Relaxed surfaces of TlPdF5 (P212121)

Miller indices refer to the conventional cell with roughly a = 14.5 Å, b = 6.0 Å, c = 5.0 Å. A slab's termination, or an adsorbate's site, needn't be the most stable one. Unless it was free, the lattice is the bulk crystal's, which may come from another functional.

A (100) slab (20 F, 4 Pd and 4 Tl atoms), relaxed in r2SCAN:
28
Lattice="4.9599 0 0 0 6.0243 0 0 0 26.3946" pbc="T T F"
F 4.544 4.239 7.175
F 1.917 5.509 7.28
F 4.665 0.927 7.395
Tl 2.503 2.531 7.351
Pd 0.392 5.453 8.361
F 1.109 3.955 9.32
F 3.721 5.281 9.519
F 1.245 0.734 9.603
F 3.57 2.051 9.762
Pd 2.872 0.566 10.746
F 2.184 5.123 11.766
F 4.387 0.519 11.852
F 2.07 1.784 11.943
Tl 4.957 3.499 11.857
Tl 2.483 0.487 14.538
F 3.053 3.531 14.543
F 0.41 4.797 14.452
F 0.296 2.111 14.628
Pd 4.568 3.578 15.649
F 3.87 5.063 16.632
F 1.235 3.746 16.792
F 3.719 2.269 16.876
F 1.371 0.943 17.074
Pd 2.088 2.441 18.034
F 2.774 3.939 18.999
Tl 4.937 5.543 19.043
F 0.563 2.497 19.115
F 2.896 1.226 19.22

A (110) slab (40 F, 8 Pd and 8 Tl atoms), relaxed in r2SCAN:
56
Lattice="4.9599 0 0 0 15.7596 0 0 0 25.1335" pbc="T T F"
F 4.562 4.955 7.252
Tl 0.143 7.677 7.673
F 1.068 2.772 7.878
F 1.294 10.269 7.915
F 0.28 13.127 8.183
Tl 0.038 0.211 8.526
F 1.907 5.341 8.465
Pd 0.397 4.281 8.802
F 2.887 8.421 8.917
F 3.649 11.039 9.044
F 3.713 3.163 9.065
F 3.042 13.718 9.494
Pd 2.066 9.98 9.622
F 4.683 5.836 9.742
F 2.221 0.977 9.773
Pd 4.52 12.629 9.861
F 0.589 8.903 10.09
F 1.178 11.566 10.4
F 1.254 3.617 10.486
F 0.395 14.152 10.619
Pd 2.889 2.505 10.736
F 4.422 1.465 11.072
Tl 2.492 6.496 11.262
F 2.801 9.58 11.356
F 3.793 12.203 11.59
F 3.601 3.974 11.718
Tl 2.48 14.657 12.226
F 2.113 1.848 12.327
F 4.593 7.184 12.806
Tl 0 10.134 12.908
F 1.121 5.057 13.415
F 1.313 12.587 13.544
F 0.321 15.21 13.777
Tl 0.012 2.536 13.872
F 1.942 7.566 14.062
Pd 0.409 6.526 14.398
F 2.875 10.639 14.515
F 3.734 5.414 14.648
F 3.658 13.225 14.734
F 3.069 0.129 15.044
Pd 2.04 12.162 15.272
F 2.204 3.195 15.391
F 4.701 8.054 15.36
Pd 4.546 14.811 15.512
F 0.562 11.073 15.639
F 1.233 5.868 16.069
F 1.169 13.752 16.09
F 0.407 0.61 16.216
Pd 2.877 4.75 16.332
Tl 2.518 8.82 16.608
F 4.386 3.69 16.669
F 2.76 11.664 16.951
F 3.774 14.522 17.218
F 3.548 6.259 17.256
Tl 2.623 1.355 17.46
F 2.082 4.076 17.882
